Relaxed structures: antimonene on MoTeSe

In the stack, the two sheets are strained by up to about 3% to share a cell.

The stack (Mo4Sb6Se4Te4), relaxed in r2SCAN+rVV10:
18
Lattice="6.9504 0 0 -3.4752 6.0192 0 0 0 22.6817" pbc="T T F"
Te 0.002 2.006 7.018
Te 3.476 2.007 7.019
Te -1.738 5.015 7.019
Te 1.736 5.017 7.019
Mo 3.47 0.002 8.852
Mo -1.736 3.007 8.852
Mo 1.742 3.012 8.85
Mo 3.475 6.017 8.85
Se 0.01 2.005 10.434
Se -1.741 5.01 10.447
Se 1.73 5.022 10.44
Se 3.478 2.008 10.453
Sb 2.633 0.178 14.033
Sb -0.863 2.179 14.043
Sb 2.634 4.173 14.037
Sb 0.312 0.17 15.683
Sb 3.781 2.175 15.705
Sb 0.311 4.185 15.684
